Relaxed surfaces of Al10TaHf2SiNa (P4/nmm)

Miller indices refer to the conventional cell with roughly a = 3.9 Å, c = 33.3 Å. A slab's termination, or an adsorbate's site, needn't be the most stable one. Unless it was free, the lattice is the bulk crystal's, which may come from another functional.

A (001) slab (20 Al, 4 Hf, 2 Na, 2 Si and 2 Ta atoms), relaxed in r2SCAN:
30
Lattice="3.9425 0 0 0 3.9425 0 0 0 45.9892" pbc="T T F"
Na 2.957 2.957 7.542
Si 0.986 0.986 8.617
Al 2.957 0.986 10.246
Al 0.986 2.957 10.246
Al 0.986 0.986 12.444
Hf 2.957 2.957 12.438
Al 2.957 0.986 14.508
Al 0.986 2.957 14.508
Al 0.986 0.986 16.636
Hf 2.957 2.957 16.561
Al 2.957 0.986 18.789
Al 0.986 2.957 18.789
Ta 0.986 0.986 20.892
Al 2.957 2.957 20.881
Al 2.957 0.986 22.995
Al 0.986 2.957 22.995
Al 0.986 0.986 25.109
Ta 2.957 2.957 25.097
Al 2.957 0.986 27.2
Al 0.986 2.957 27.2
Hf 0.986 0.986 29.429
Al 2.957 2.957 29.353
Al 2.957 0.986 31.481
Al 0.986 2.957 31.481
Al 2.957 2.957 33.545
Hf 0.986 0.986 33.551
Al 2.957 0.986 35.743
Al 0.986 2.957 35.743
Si 2.957 2.957 37.373
Na 0.986 0.986 38.448

A (114) slab (80 Al, 16 Hf, 8 Na, 8 Si and 8 Ta atoms), relaxed in r2SCAN:
120
Lattice="5.5756 0 0 0 34.8859 0 0 0 25.5191" pbc="T T F"
Na 2.788 18.811 7.192
Al 1.399 2.882 7.848
Al 4.177 2.882 7.848
Al 1.443 11.747 7.825
Al 4.133 11.747 7.825
Al 2.788 26.793 7.818
Si 0 20.052 7.91
Hf 0 26.855 7.971
Al 0 9.39 8.138
Al 0 0.489 8.191
Al 1.403 24.419 8.293
Al 4.173 24.419 8.293
Ta 2.788 0.591 8.488
Hf 2.788 9.452 8.482
Al 1.382 7.059 8.754
Al 4.194 7.059 8.754
Al 1.454 33.089 8.937
Al 4.121 33.089 8.937
Al 0 22.271 9.007
Si 0 13.193 9.228
Hf 2.788 21.982 9.162
Al 0 30.67 9.278
Al 2.788 4.717 9.41
Hf 0 4.697 9.637
Ta 2.788 30.689 9.554
Na 2.788 14.235 9.657
Al 1.415 19.434 9.922
Al 4.161 19.434 9.922
Al 1.387 28.328 9.965
Al 4.189 28.328 9.965
Na 0 16.258 10.166
Al 1.405 2.122 10.373
Al 4.17 2.122 10.373
Al 1.372 11.091 10.418
Al 4.203 11.091 10.418
Si 2.788 17.361 10.455
Al 0 25.834 10.531
Hf 2.788 25.74 10.577
Ta 0 34.6 10.937
Hf 0 8.61 11.036
Al 2.788 8.569 11.037
Al 2.788 34.595 10.978
Al 1.406 23.402 11.154
Al 4.17 23.402 11.154
Al 1.39 32.196 11.488
Al 4.185 32.196 11.488
Al 1.394 6.21 11.589
Al 4.182 6.21 11.589
Al 2.788 21.004 11.822
Hf 0 21.041 11.893
Ta 0 29.804 12.013
Al 2.788 29.767 12.029
Si 2.788 12.252 12.232
Al 0 3.723 12.278
Hf 2.788 3.871 12.354
Na 0 13.311 12.503
Al 1.407 18.429 12.455
Al 4.168 18.429 12.455
Al 1.395 27.376 12.559
Al 4.181 27.376 12.559
Al 1.393 1.272 12.96
Al 4.183 1.272 12.96
Na 2.788 15.337 13.016
Al 1.381 10.219 13.064
Al 4.195 10.219 13.064
Hf 0 24.777 13.165
Al 2.788 24.925 13.241
Si 0 16.396 13.287
Ta 2.788 33.73 13.506
Al 0 33.767 13.49
Hf 2.788 7.607 13.626
Al 0 7.644 13.697
Al 1.394 22.438 13.93
Al 4.181 22.438 13.93
Al 1.398 31.338 14.031
Al 4.178 31.338 14.031
Al 1.382 5.247 14.365
Al 4.194 5.247 14.365
Hf 2.788 20.038 14.483
Al 0 20.079 14.482
Al 0 28.939 14.542
Ta 2.788 28.934 14.582
Hf 0 2.908 14.942
Al 2.788 2.815 14.989
Si 0 11.288 15.064
Al 1.416 17.557 15.101
Al 4.16 17.557 15.101
Al 1.382 26.526 15.146
Al 4.193 26.526 15.146
Na 2.788 12.39 15.353
Al 1.401 0.32 15.554
Al 4.174 0.32 15.554
Al 1.373 9.215 15.597
Al 4.203 9.215 15.597
Na 0 14.413 15.862
Hf 2.788 23.951 15.882
Ta 0 32.845 15.965
Al 0 23.931 16.109
Al 2.788 32.864 16.241
Si 2.788 15.455 16.291
Hf 0 6.667 16.358
Al 2.788 6.377 16.512
Al 1.334 30.445 16.582
Al 4.242 30.445 16.582
Al 1.406 21.59 16.766
Al 4.17 21.59 16.766
Hf 0 19.197 17.037
Ta 0 28.057 17.031
Al 1.385 4.229 17.226
Al 4.191 4.229 17.226
Al 2.788 28.159 17.328
Al 2.788 19.259 17.381
Hf 2.788 1.793 17.549
Si 2.788 8.597 17.609
Al 0 1.855 17.701
Al 1.345 16.901 17.694
Al 4.231 16.901 17.694
Al 1.389 25.766 17.671
Al 4.186 25.766 17.671
Na 0 9.837 18.327

A (101) slab (60 Al, 12 Hf, 6 Na, 6 Si and 6 Ta atoms), relaxed in r2SCAN:
90
Lattice="3.9425 0 0 0 33.2899 0 0 0 27.8067" pbc="T T F"
Al 2.957 20.257 7.525
Hf 0.986 22.331 7.747
Al 2.957 24.381 7.902
Hf 0.986 26.413 8.275
Al 2.957 28.541 8.615
Na 2.957 15.15 8.849
Al 0.986 30.56 8.928
Si 2.957 18.27 9.089
Al 2.957 32.714 9.204
Al 0.986 19.91 9.374
Ta 0.986 1.438 9.506
Al 2.957 3.465 9.541
Al 0.986 5.55 9.659
Al 2.957 22.045 9.697
Al 2.957 7.77 9.791
Al 0.986 24.097 9.916
Al 0.986 9.71 10.074
Al 2.957 26.17 10.211
Si 0.986 13.468 10.399
Al 2.957 11.947 10.451
Al 0.986 28.271 10.515
Ta 2.957 30.351 10.84
Na 0.986 16.95 11.003
Al 0.986 32.437 11.051
Al 2.957 1.27 11.318
Al 2.957 19.579 11.372
Al 0.986 3.357 11.479
Hf 2.957 5.581 11.66
Hf 0.986 21.804 11.715
Al 0.986 7.578 11.862
Al 2.957 23.816 11.939
Hf 2.957 9.611 12.106
Hf 0.986 25.796 12.188
Al 0.986 11.827 12.391
Al 2.957 28.02 12.458
Na 2.957 14.545 12.693
Al 0.986 30.109 12.699
Al 2.957 32.234 12.964
Ta 0.986 1.055 13.216
Si 2.957 17.745 13.204
Al 2.957 3.158 13.422
Al 0.986 19.363 13.41
Al 0.986 5.279 13.623
Al 2.957 21.54 13.707
Al 2.957 7.374 13.855
Al 0.986 23.581 13.952
Al 0.986 9.416 14.1
Al 2.957 25.676 14.184
Al 2.957 11.592 14.396
Al 0.986 27.797 14.384
Si 0.986 13.211 14.602
Ta 2.957 29.9 14.59
Al 0.986 32.012 14.843
Al 2.957 0.846 15.108
Na 0.986 16.41 15.113
Al 0.986 2.936 15.349
Al 2.957 19.128 15.416
Hf 2.957 5.159 15.619
Hf 0.986 21.344 15.7
Al 0.986 7.139 15.868
Al 2.957 23.378 15.945
Hf 2.957 9.151 16.092
Hf 0.986 25.374 16.146
Al 2.957 27.598 16.328
Al 0.986 11.377 16.435
Al 0.986 29.685 16.488
Na 2.957 14.006 16.804
Al 2.957 31.808 16.756
Ta 0.986 0.604 16.967
Al 2.957 2.684 17.292
Si 2.957 17.487 17.408
Al 0.986 19.008 17.356
Al 0.986 4.786 17.596
Al 2.957 21.245 17.733
Al 2.957 6.858 17.891
Al 0.986 23.185 18.016
Al 0.986 8.91 18.11
Al 2.957 25.405 18.148
Al 0.986 27.491 18.266
Ta 2.957 29.518 18.3
Al 2.957 11.046 18.433
Al 0.986 31.532 18.603
Si 0.986 12.685 18.718
Al 2.957 0.396 18.879
Na 0.986 15.806 18.957
Al 0.986 2.414 19.192
Hf 2.957 4.542 19.532
Al 0.986 6.575 19.904
Hf 2.957 8.624 20.06
Al 0.986 10.699 20.281

A (114) slab (80 Al, 16 Hf, 8 Na, 8 Si and 8 Ta atoms), relaxed in r2SCAN with the first 51 atoms held:
120
Lattice="5.5756 0 0 0 34.8859 0 0 0 27.5757" pbc="T T F"
Al 1.394 11.189 11.575
Al 4.182 11.189 11.575
Na 0 16.194 11.793
Hf 2.788 25.67 12.047
Al 0 25.746 12.073
Ta 0 34.651 12.135
Al 2.788 34.663 12.139
Hf 0 8.668 12.196
Al 2.788 8.658 12.192
Si 2.788 17.257 12.151
Al 1.394 23.28 12.712
Al 4.182 23.28 12.712
Al 1.394 32.213 12.783
Al 4.182 32.213 12.783
Al 1.394 6.259 12.854
Al 4.182 6.259 12.854
Si 2.788 12.282 13.415
Hf 0 20.871 13.37
Al 2.788 20.882 13.374
Ta 0 29.774 13.431
Al 2.788 29.762 13.428
Al 0 3.794 13.494
Hf 2.788 3.87 13.519
Na 0 13.345 13.774
Al 1.394 18.35 13.991
Al 4.182 18.35 13.991
Al 1.394 1.312 14.127
Al 4.182 1.312 14.127
Al 1.394 27.337 14.08
Al 4.182 27.337 14.08
Al 1.394 10.298 14.217
Al 4.182 10.298 14.217
Na 2.788 15.303 14.434
Hf 0 24.779 14.688
Al 2.788 24.854 14.714
Al 0 7.767 14.834
Hf 2.788 7.777 14.837
Si 0 16.366 14.793
Al 0 33.772 14.78
Ta 2.788 33.76 14.776
Al 1.394 22.389 15.353
Al 4.182 22.389 15.353
Al 1.394 31.321 15.425
Al 4.182 31.321 15.425
Al 1.394 5.368 15.496
Al 4.182 5.368 15.496
Al 0 19.99 16.015
Hf 2.788 19.98 16.012
Si 0 11.391 16.056
Al 0 28.871 16.069
Ta 2.788 28.883 16.073
Al 1.39 33.805 7.781
Al 4.185 33.805 7.781
Al 2.788 31.39 8.123
Ta 0 31.494 8.389
Al 0 8.654 8.756
Al 1.354 29.076 8.877
Al 4.221 29.076 8.877
Al 2.788 26.65 9.21
Al 0 0.721 9.45
Hf 0 26.57 9.476
Ta 2.788 0.449 9.597
Hf 2.788 9.52 9.648
Si 0 10.906 9.571
Al 1.397 24.17 9.801
Al 4.179 24.17 9.801
Al 1.464 7.017 10.105
Al 4.112 7.017 10.105
Al 1.39 33.014 10.266
Al 4.186 33.014 10.266
Al 0 21.788 10.448
Al 2.788 4.638 10.627
Hf 2.788 21.878 10.792
Al 0 30.568 10.875
Ta 2.788 30.587 10.859
Hf 0 4.756 10.962
Na 2.788 14.131 10.988
Al 1.432 19.372 11.318
Al 4.144 19.372 11.318
Al 1.399 2.205 11.375
Al 4.177 2.205 11.375
Al 1.397 28.186 11.474
Al 4.178 28.186 11.474
Hf 0 3.004 16.139
Al 2.788 2.949 16.157
Na 2.788 12.477 16.593
Al 1.396 17.496 16.635
Al 4.18 17.496 16.635
Al 1.396 0.454 16.669
Al 4.18 0.454 16.669
Al 1.445 26.445 16.663
Al 4.131 26.445 16.663
Al 1.412 9.378 16.858
Al 4.164 9.378 16.858
Na 0 14.415 17.166
Hf 2.788 23.851 17.261
Ta 0 32.964 17.266
Al 2.788 32.676 17.422
Hf 0 6.791 17.475
Si 2.788 15.51 17.507
Al 0 23.96 17.599
Al 2.788 6.735 17.725
Al 1.397 21.563 18.269
Al 4.179 21.563 18.269
Al 1.397 4.398 18.371
Al 4.179 4.398 18.371
Hf 0 19.137 18.562
Hf 2.788 1.964 18.728
Al 2.788 19.159 18.895
Al 0 1.991 18.976
Si 2.788 10.45 18.959
Al 1.389 34.41 19.139
Al 4.187 34.41 19.139
Al 1.347 16.682 19.284
Al 4.228 16.682 19.284
Al 1.333 8.447 19.351
Al 4.242 8.447 19.351
Na 0 11.639 19.371
Si 0 14.856 20.237
Na 2.788 13.854 20.263

A (112) slab (80 Al, 16 Hf, 8 Na, 8 Si and 8 Ta atoms), relaxed in r2SCAN:
120
Lattice="5.5756 0 0 0 33.5226 0 0 0 26.0698" pbc="T T F"
Na 2.788 18.218 6.783
Al 1.448 23.88 7.146
Al 4.128 23.88 7.146
Si 0 19.502 7.355
Al 0 21.878 7.974
Al 2.788 1.027 8.068
Ta 0 1.05 8.316
Hf 2.788 21.492 8.267
Al 1.377 28.113 8.29
Al 4.199 28.113 8.29
Al 1.448 11.33 8.521
Al 4.127 11.33 8.521
Al 0 25.725 8.647
Al 0 4.908 8.667
Hf 2.788 5.065 8.799
Hf 2.788 25.688 8.968
Al 1.318 32.321 9.066
Al 4.258 32.321 9.066
Al 0 9.101 9.243
Al 1.427 19.186 9.433
Al 4.149 19.186 9.433
Hf 2.788 9.146 9.575
Al 2.788 30.036 9.725
Si 0 12.946 9.759
Al 1.403 2.792 9.851
Al 4.173 2.792 9.851
Al 1.405 23.365 9.901
Al 4.17 23.365 9.901
Ta 0 29.902 9.927
Na 2.788 14.056 9.973
Na 0 16.128 10.207
Si 2.788 17.245 10.341
Al 1.381 6.912 10.356
Al 4.195 6.912 10.356
Al 1.397 27.553 10.841
Al 4.179 27.553 10.841
Al 0 0.526 10.893
Ta 2.788 0.499 10.898
Al 2.788 21.095 11.023
Hf 0 21.12 11.062
Al 1.379 11.092 11.195
Al 4.197 11.092 11.195
Al 2.788 4.62 11.547
Hf 0 4.786 11.63
Hf 0 25.061 11.684
Al 2.788 25.203 11.716
Al 1.406 31.713 11.714
Al 4.169 31.713 11.714
Al 1.406 18.666 12.104
Al 4.17 18.666 12.104
Hf 0 8.702 12.212
Al 2.788 8.719 12.263
Ta 2.788 29.369 12.539
Al 1.391 2.33 12.568
Al 4.185 2.33 12.568
Al 0 29.361 12.551
Si 2.788 12.528 12.814
Al 1.381 22.857 12.768
Al 4.194 22.857 12.768
Na 0 13.629 12.937
Na 2.788 15.72 13.133
Al 1.406 6.492 13.302
Al 4.169 6.492 13.302
Si 0 16.821 13.256
Al 1.397 27.02 13.502
Al 4.179 27.02 13.502
Ta 0 33.503 13.531
Al 2.788 33.511 13.519
Al 0 20.631 13.807
Hf 2.788 20.648 13.858
Al 1.382 10.683 13.966
Al 4.193 10.683 13.966
Al 0 4.147 14.354
Hf 2.788 4.289 14.386
Hf 2.788 24.563 14.44
Al 1.381 31.16 14.355
Al 4.194 31.16 14.355
Al 0 24.729 14.523
Al 1.409 18.258 14.875
Al 4.166 18.258 14.875
Hf 2.788 8.229 15.008
Al 0 8.255 15.046
Al 1.391 1.797 15.229
Al 4.184 1.797 15.229
Al 2.788 28.824 15.177
Ta 0 28.85 15.172
Si 0 12.104 15.729
Al 1.407 22.438 15.713
Al 4.169 22.438 15.713
Na 2.788 13.222 15.863
Na 0 15.293 16.097
Ta 2.788 32.97 16.143
Al 1.383 5.985 16.169
Al 4.193 5.985 16.169
Al 1.385 26.558 16.219
Al 4.191 26.558 16.219
Si 2.788 16.404 16.31
Al 0 32.836 16.344
Hf 0 20.204 16.495
Al 1.361 10.164 16.637
Al 4.215 10.164 16.637
Al 2.788 20.248 16.827
Al 1.47 30.551 17.003
Al 4.106 30.551 17.003
Hf 0 3.662 17.102
Hf 0 24.285 17.271
Al 2.788 3.625 17.422
Al 2.788 24.441 17.403
Al 1.34 18.02 17.549
Al 4.236 18.02 17.549
Al 1.411 1.236 17.78
Al 4.165 1.236 17.78
Hf 0 7.857 17.803
Ta 2.788 28.299 17.754
Al 0 28.322 18.002
Al 2.788 7.472 18.095
Si 2.788 9.847 18.715
Al 1.34 5.47 18.924
Al 4.236 5.47 18.924
Na 0 11.132 19.287

A (113) slab (80 Al, 16 Hf, 8 Na, 8 Si and 8 Ta atoms), relaxed in r2SCAN:
120
Lattice="5.5756 0 0 2.7878 34.0972 0 0 0 25.5848" pbc="T T F"
Al 5.576 20.699 7.144
Hf 2.788 20.886 7.39
Al 4.184 27.293 7.856
Al 6.967 27.293 7.856
Na 2.788 12.968 8.046
Al 2.788 33.724 8.009
Al 1.391 6.058 8.104
Al 4.184 6.058 8.104
Si 5.576 11.96 8.166
Al 4.138 18.55 8.206
Al 7.013 18.55 8.206
Al 5.576 24.958 8.288
Ta 5.576 33.717 8.252
Hf 2.788 24.86 8.443
Na 5.576 15.296 8.635
Al 2.788 3.769 8.786
Si 2.788 16.503 8.941
Al 4.259 31.434 8.884
Al 6.892 31.434 8.884
Hf 5.576 3.788 9.081
Al 4.208 22.524 9.085
Al 6.943 22.524 9.085
Al 1.357 10.295 9.332
Al 4.218 10.295 9.332
Al 2.788 29.12 9.43
Al 2.788 7.867 9.617
Ta 5.576 28.973 9.595
Al 1.394 1.342 9.836
Al 4.181 1.342 9.836
Hf 5.576 7.791 10.042
Al 2.788 20.161 10.087
Hf 5.576 20.221 10.162
Al 4.163 26.586 10.401
Al 6.988 26.586 10.401
Al 1.406 5.488 10.816
Al 4.17 5.488 10.816
Ta 2.788 33.046 10.791
Al 5.576 33.089 10.796
Al 4.166 17.711 10.855
Al 6.986 17.711 10.855
Si 2.788 11.52 11.06
Hf 5.576 24.046 11.093
Al 2.788 24.157 11.118
Na 5.576 12.636 11.22
Na 2.788 14.652 11.442
Al 4.173 30.691 11.49
Al 6.979 30.691 11.49
Al 5.576 3.058 11.717
Hf 2.788 3.211 11.783
Si 5.576 15.773 11.771
Al 1.387 9.582 12
Al 4.189 9.582 12
Al 4.17 21.782 11.972
Al 6.981 21.782 11.972
Ta 2.788 28.298 12.196
Al 5.576 28.282 12.197
Al 1.391 0.689 12.555
Al 4.184 0.689 12.555
Hf 2.788 7.105 12.701
Al 5.576 7.153 12.738
Al 5.576 19.422 12.847
Hf 2.788 19.471 12.884
Al 4.184 25.886 13.03
Al 6.967 25.886 13.03
Al 2.788 32.391 13.388
Ta 5.576 32.375 13.389
Al 1.405 4.794 13.613
Al 4.17 4.794 13.613
Al 4.189 16.994 13.585
Al 6.962 16.994 13.585
Si 5.576 10.803 13.814
Hf 2.788 23.365 13.802
Al 5.576 23.517 13.868
Na 2.788 11.924 14.143
Al 4.191 29.982 14.094
Al 6.96 29.982 14.094
Na 5.576 13.94 14.365
Al 2.788 2.418 14.467
Hf 5.576 2.53 14.492
Si 2.788 15.056 14.525
Al 1.41 8.865 14.729
Al 4.166 8.865 14.729
Al 4.17 21.087 14.769
Al 6.981 21.087 14.769
Al 2.788 27.584 14.789
Ta 5.576 27.627 14.794
Al 4.2 34.086 15.184
Al 6.951 34.086 15.184
Hf 5.576 6.355 15.423
Al 2.788 6.415 15.498
Hf 5.576 18.785 15.543
Al 4.181 25.234 15.748
Al 6.97 25.234 15.748
Al 2.788 18.708 15.968
Ta 2.788 31.7 15.99
Al 5.576 31.553 16.154
Al 1.357 16.28 16.253
Al 4.218 16.28 16.253
Al 1.368 4.051 16.499
Al 4.208 4.051 16.499
Hf 5.576 22.787 16.504
Si 2.788 10.073 16.644
Al 4.104 29.239 16.701
Al 7.047 29.239 16.701
Al 2.788 22.807 16.799
Na 5.576 11.28 16.95
Hf 2.788 1.716 17.142
Al 5.576 1.618 17.297
Ta 2.788 26.955 17.333
Al 1.438 8.026 17.379
Al 4.138 8.026 17.379
Si 5.576 14.616 17.418
Na 2.788 13.607 17.538
Al 4.184 20.518 17.481
Al 6.967 20.518 17.481
Al 5.576 26.949 17.576
Al 4.179 33.38 17.728
Al 6.972 33.38 17.728
Hf 2.788 5.69 18.195
Al 5.576 5.877 18.441

A (111) slab (80 Al, 16 Hf, 8 Na, 8 Si and 8 Ta atoms), relaxed in r2SCAN with the first 44 atoms held:
120
Lattice="5.5756 0 0 2.7878 33.173 0 0 0 25.901" pbc="T T F"
Na 5.576 16.913 10.867
Si 2.788 18.031 10.962
Al 1.394 3.488 11.134
Al 4.182 3.488 11.134
Al 2.788 21.843 11.283
Hf 5.576 21.832 11.282
Al 1.394 7.754 11.494
Al 4.182 7.754 11.494
Hf 5.576 25.941 11.629
Al 2.788 26.021 11.635
Al 1.394 12.001 11.852
Al 4.182 12.001 11.852
Al 5.576 30.245 11.992
Ta 2.788 30.257 11.993
Ta 2.788 1.276 12.346
Al 5.576 1.288 12.347
Al 4.182 19.532 12.487
Al 6.969 19.532 12.487
Al 2.788 5.512 12.703
Hf 5.576 5.592 12.71
Al 4.182 23.779 12.845
Al 6.969 23.779 12.845
Al 2.788 9.69 13.056
Hf 5.576 9.701 13.057
Al 4.182 28.045 13.205
Al 6.969 28.045 13.205
Si 2.788 13.502 13.377
Na 5.576 14.62 13.472
Na 2.788 16.679 13.645
Al 4.182 32.236 13.558
Al 6.969 32.236 13.558
Si 5.576 17.797 13.739
Al 1.394 3.253 13.912
Al 4.182 3.253 13.912
Hf 2.788 21.598 14.06
Al 5.576 21.608 14.061
Al 1.394 7.519 14.272
Al 4.182 7.519 14.272
Hf 2.788 25.707 14.407
Al 5.576 25.786 14.413
Al 1.394 11.767 14.63
Al 4.182 11.767 14.63
Al 2.788 30.011 14.77
Ta 5.576 30.023 14.771
Na 5.576 13.452 6.776
Al 2.788 9.238 6.896
Na 2.788 19.199 7.023
Si 2.788 11.64 7.238
Hf 5.576 10.158 7.58
Al 4.179 28.459 7.853
Al 6.972 28.459 7.853
Si 5.576 20.833 7.969
Al 5.576 23.302 7.989
Al 4.185 32.648 8.245
Al 6.967 32.648 8.245
Al 1.385 3.676 8.525
Al 4.19 3.676 8.525
Hf 2.788 22.061 8.548
Al 1.338 7.874 8.57
Al 4.237 7.874 8.57
Al 5.576 26.235 8.679
Hf 2.788 26.198 8.885
Al 1.321 12.163 9.18
Al 4.254 12.163 9.18
Al 2.788 30.459 9.152
Ta 5.576 30.453 9.274
Al 2.788 1.498 9.484
Ta 5.576 1.474 9.621
Al 5.576 5.752 9.684
Al 4.119 19.833 9.795
Al 7.032 19.833 9.795
Hf 2.788 5.815 9.925
Al 4.131 24.031 10.073
Al 7.02 24.031 10.073
Hf 2.788 9.928 10.158
Al 5.576 9.855 10.265
Si 5.576 13.863 10.448
Al 4.167 28.257 10.493
Al 6.984 28.257 10.493
Na 2.788 14.905 10.581
Al 4.183 32.454 10.867
Al 6.968 32.454 10.867
Al 2.788 1.041 15.038
Ta 5.576 1.053 15.003
Al 4.167 19.337 15.267
Al 6.984 19.337 15.267
Hf 2.788 5.38 15.418
Al 5.576 5.267 15.485
Al 4.161 23.572 15.683
Al 6.99 23.572 15.683
Hf 2.788 9.367 15.853
Al 4.174 27.836 16.027
Al 6.977 27.836 16.027
Al 5.576 9.375 16.118
Si 5.576 13.268 16.372
Al 4.179 32.024 16.377
Al 6.972 32.024 16.377
Na 2.788 14.38 16.544
Al 1.401 3.011 16.639
Al 4.175 3.011 16.639
Na 5.576 16.414 16.685
Si 2.788 17.552 16.77
Hf 5.576 21.425 16.827
Hf 5.576 25.525 17.133
Al 2.788 21.46 17.218
Al 1.373 7.228 17.255
Al 4.203 7.228 17.255
Al 1.441 11.418 17.282
Al 4.135 11.418 17.282
Ta 2.788 29.8 17.346
Al 2.788 25.645 17.414
Ta 2.788 0.891 17.644
Al 5.576 29.838 17.581
Al 5.576 0.891 17.854
Al 4.237 19.218 17.938
Al 6.914 19.218 17.938
Hf 5.576 4.95 18.209
Al 2.788 5.077 18.351
Al 4.185 23.481 18.467
Al 6.967 23.481 18.467
